Relaxed structures: R3m Sb2TeSe2(0001) on Fd-3m ZnAl2S4(111)

6 cells of Sb2TeSe2(0001) on 2 of ZnAl2S4(111), with [10-10] along [1-10]; the film is strained by −0.9% and −0.9% in the plane and +1.3% along its normal. The learned potential PET-MAD placed the film on the substrate, for up to three pairs of terminations. DFT then relaxed up to 6 Å on each side of the interface, with the rest of the substrate held and the rest of the film rigid, and the same atoms of each slab alone.

The interface (32 Al, 64 S, 36 Sb, 36 Se, 18 Te and 16 Zn atoms), relaxed in r2SCAN+rVV10:
202
Lattice="-3.5291 6.1126 0 -10.5874 -6.1126 0 0 0 64.8" pbc="T T F"
Al -7.093 4.054 6.646
Zn -3.343 2.145 7.292
S -12.106 -2.916 7.37
S -8.985 -2.914 7.414
S -10.545 -0.215 7.417
S -3.549 -0.081 7.528
Zn -10.836 1.893 7.511
S -8.785 3.069 7.536
S -5.378 3.071 7.527
S -7.033 0.005 7.637
S -3.549 6.099 7.591
Al -10.546 -4.05 8.77
Al -12.31 -0.998 8.77
Al -8.848 -1.034 8.811
Al -5.424 -0.991 9.002
Al -7.098 1.902 9
Al -5.151 5.176 8.993
S -7.049 4.075 10.136
S -10.593 -2.041 10.171
S -8.965 -5.177 10.283
S -7.094 -1.911 10.337
S -8.733 0.922 10.34
S -5.387 0.963 10.344
S -1.633 0.988 10.309
S -3.49 4.203 10.31
Zn -7.117 -4.108 11.098
Zn -3.49 2.06 11.113
Al -7.058 0 11.79
Al 0 0 11.79
Zn -10.587 -2.038 12.51
Zn -3.529 -2.037 12.51
S -10.587 -4.225 13.283
S -12.482 -0.944 13.283
S -8.693 -0.944 13.283
S -5.423 -0.944 13.283
S -1.635 -0.944 13.283
S -7.058 1.888 13.283
S -7.058 -4.075 13.389
S -3.529 2.037 13.389
Al -8.823 -5.094 14.671
Al -7.058 -2.038 14.671
Al -8.823 1.019 14.671
Al -5.294 1.019 14.671
Al -1.765 1.019 14.671
Al -3.529 4.075 14.671
S -7.058 0 15.953
S 0 0 15.953
S -8.693 -3.131 16.059
S -5.423 -3.131 16.059
S -10.587 0.15 16.059
S -3.529 0.15 16.059
S -5.164 2.981 16.059
S -1.894 2.981 16.059
Zn -10.587 -2.038 16.832
Zn -3.529 -2.037 16.832
Al -7.058 -4.075 17.553
Al -3.529 2.037 17.553
Zn -7.058 0 18.273
Zn 0 0 18.273
S -8.693 -5.019 19.046
S -7.058 -2.188 19.046
S -8.953 1.094 19.046
S -5.164 1.094 19.046
S -1.894 1.094 19.046
S -3.529 3.925 19.046
S -10.587 -2.038 19.152
S -3.529 -2.037 19.152
Al -8.823 -3.056 20.434
Al -5.294 -3.056 20.434
Al -10.587 0 20.434
Al -3.529 0 20.434
Al -5.294 3.056 20.434
Al -1.765 3.056 20.434
S -7.058 -4.075 21.716
S -3.529 2.037 21.716
S -10.587 -3.925 21.822
S -12.222 -1.094 21.822
S -8.953 -1.094 21.822
S -5.164 -1.094 21.822
S -1.894 -1.094 21.822
S -7.058 2.187 21.822
Zn -7.058 0 22.595
Zn 0 0 22.595
Al -10.587 -2.038 23.316
Al -3.529 -2.037 23.316
Zn -7.095 -4.093 24.011
Zn -3.493 2.059 24.017
S -12.219 -2.979 24.844
S -8.961 -3.012 24.804
S -5.193 -2.996 24.765
S -10.621 -0.139 24.802
S -3.496 -0.133 24.788
S -5.392 3.154 24.787
S -7.068 -0.002 24.939
S -10.58 -6.108 24.962
Al -8.923 -1.073 26.132
Al -5.206 -1.044 26.123
Al -7.038 2.131 26.122
Al -10.602 -4.084 26.324
Al -12.368 -1.023 26.323
Al -1.752 -1.009 26.306
S -3.562 -2.054 27.476
S -10.568 -2.022 27.52
S -5.37 0.98 27.533
S -7.051 -1.919 27.564
S -8.726 0.976 27.562
Zn -3.37 2.128 27.561
S -8.988 -5.185 27.71
S -1.604 0.894 27.707
S -3.555 4.276 27.707
Zn -7.146 -4.117 28.113
Al -7.034 0.025 28.636
Te -13.966 0.027 30.827
Te -10.432 -2.007 30.887
Te -10.457 2.102 31.037
Te -3.367 2.072 30.957
Te -6.9 4.153 30.977
Te -6.908 0.056 31.211
Sb -11.573 -4.05 32.651
Sb -11.671 -0.023 32.679
Sb -4.51 4.151 32.68
Sb -8.251 -2.055 32.875
Sb -4.382 0.079 32.872
Sb -8.109 2.243 32.888
Se -9.274 -4.031 34.622
Se -12.783 -1.987 34.65
Se -5.739 -1.97 34.643
Se -9.277 0.048 34.649
Se -2.196 0.065 34.619
Se -5.746 2.105 34.656
Sb -10.443 -1.976 36.494
Sb -13.972 0.062 36.494
Sb -6.914 0.062 36.494
Sb -10.443 2.099 36.494
Sb -3.385 2.099 36.494
Sb -6.914 4.137 36.494
Se -11.623 -4.013 38.02
Se -8.094 -1.975 38.02
Se -11.623 0.062 38.02
Se -4.565 0.062 38.02
Se -8.094 2.1 38.02
Se -4.565 4.137 38.02
Te -9.268 -4.014 41.061
Te -12.797 -1.976 41.061
Te -5.739 -1.976 41.061
Te -9.268 0.061 41.061
Te -2.21 0.061 41.061
Te -5.739 2.099 41.061
Sb -10.445 -1.977 42.849
Sb -13.974 0.06 42.849
Sb -6.916 0.06 42.849
Sb -10.445 2.098 42.849
Sb -3.387 2.098 42.849
Sb -6.916 4.135 42.849
Se -11.622 -4.013 44.718
Se -8.093 -1.976 44.718
Se -11.622 0.062 44.718
Se -4.564 0.062 44.718
Se -8.093 2.099 44.718
Se -4.564 4.137 44.718
Sb -9.267 -4.013 46.546
Sb -12.796 -1.976 46.546
Sb -5.738 -1.976 46.546
Sb -9.267 0.062 46.546
Sb -2.208 0.062 46.546
Sb -5.738 2.099 46.546
Se -10.446 -1.975 48.072
Se -13.976 0.062 48.072
Se -6.917 0.062 48.072
Se -10.447 2.1 48.072
Se -3.388 2.1 48.072
Se -6.917 4.137 48.072
Te -11.621 -4.014 51.112
Te -8.092 -1.976 51.112
Te -11.621 0.061 51.112
Te -4.563 0.061 51.112
Te -8.092 2.099 51.112
Te -4.563 4.136 51.112
Sb -9.269 -4.015 52.901
Sb -12.798 -1.977 52.901
Sb -5.739 -1.977 52.901
Sb -9.269 0.06 52.901
Sb -2.21 0.06 52.901
Sb -5.739 2.098 52.901
Se -10.44 -1.974 54.769
Se -13.969 0.063 54.769
Se -6.911 0.063 54.769
Se -10.44 2.101 54.769
Se -3.382 2.101 54.769
Se -6.911 4.139 54.769
Sb -11.617 -4.015 56.617
Sb -8.088 -1.977 56.617
Sb -11.617 0.06 56.617
Sb -4.559 0.06 56.617
Sb -8.088 2.098 56.617
Sb -4.559 4.135 56.617
Se -9.265 -4.013 58.133
Se -12.794 -1.976 58.133
Se -5.736 -1.976 58.133
Se -9.265 0.062 58.133
Se -2.207 0.062 58.133
Se -5.736 2.099 58.133

The strained slab of R3m Sb2TeSe2(0001) alone (36 Sb, 36 Se and 18 Te atoms), relaxed in r2SCAN+rVV10:
90
Lattice="-3.5291 6.1126 0 -10.5874 -6.1126 0 0 0 40.32" pbc="T T F"
Te -10.436 -1.98 6.593
Te -13.966 0.058 6.594
Te -6.909 0.058 6.593
Te -10.437 2.094 6.594
Te -3.38 2.094 6.594
Te -6.908 4.132 6.594
Sb -11.617 -4.011 8.374
Sb -8.086 -1.975 8.375
Sb -11.616 0.062 8.375
Sb -4.559 0.062 8.375
Sb -8.088 2.1 8.376
Sb -4.558 4.138 8.375
Se -9.263 -4.014 10.229
Se -12.793 -1.976 10.23
Se -5.734 -1.976 10.23
Se -9.263 0.061 10.229
Se -2.205 0.062 10.229
Se -5.734 2.099 10.229
Sb -10.437 -1.975 12.082
Sb -13.967 0.063 12.082
Sb -6.908 0.063 12.082
Sb -10.438 2.1 12.082
Sb -3.379 2.1 12.082
Sb -6.908 4.138 12.082
Se -11.617 -4.011 13.609
Se -8.088 -1.974 13.609
Se -11.617 0.064 13.609
Se -4.559 0.064 13.609
Se -8.088 2.101 13.609
Se -4.559 4.139 13.609
Te -9.262 -4.013 16.649
Te -12.792 -1.975 16.649
Te -5.733 -1.975 16.649
Te -9.262 0.062 16.649
Te -2.204 0.062 16.649
Te -5.733 2.1 16.649
Sb -10.439 -1.976 18.437
Sb -13.968 0.062 18.437
Sb -6.91 0.062 18.437
Sb -10.439 2.099 18.437
Sb -3.381 2.099 18.437
Sb -6.91 4.137 18.437
Se -11.616 -4.012 20.306
Se -8.087 -1.975 20.306
Se -11.616 0.063 20.306
Se -4.558 0.063 20.306
Se -8.087 2.1 20.306
Se -4.558 4.138 20.306
Sb -9.261 -4.012 22.134
Sb -12.79 -1.975 22.134
Sb -5.732 -1.975 22.134
Sb -9.261 0.063 22.134
Sb -2.203 0.063 22.134
Sb -5.732 2.1 22.134
Se -10.441 -1.974 23.66
Se -13.97 0.064 23.66
Se -6.912 0.064 23.66
Se -10.441 2.101 23.66
Se -3.382 2.101 23.66
Se -6.912 4.139 23.66
Te -11.615 -4.013 26.701
Te -8.086 -1.975 26.701
Te -11.615 0.062 26.701
Te -4.557 0.062 26.701
Te -8.086 2.1 26.701
Te -4.557 4.137 26.701
Sb -9.263 -4.013 28.489
Sb -12.792 -1.976 28.489
Sb -5.734 -1.976 28.489
Sb -9.263 0.062 28.489
Sb -2.205 0.062 28.489
Sb -5.734 2.099 28.489
Se -10.434 -1.973 30.357
Se -13.963 0.065 30.357
Se -6.905 0.065 30.357
Se -10.434 2.102 30.357
Se -3.376 2.102 30.357
Se -6.905 4.14 30.357
Sb -11.611 -4.014 32.205
Sb -8.082 -1.976 32.205
Sb -11.611 0.061 32.205
Sb -4.553 0.061 32.205
Sb -8.082 2.099 32.205
Sb -4.553 4.136 32.205
Se -9.259 -4.012 33.721
Se -12.788 -1.974 33.721
Se -5.73 -1.974 33.721
Se -9.259 0.063 33.721
Se -2.201 0.063 33.721
Se -5.73 2.101 33.721
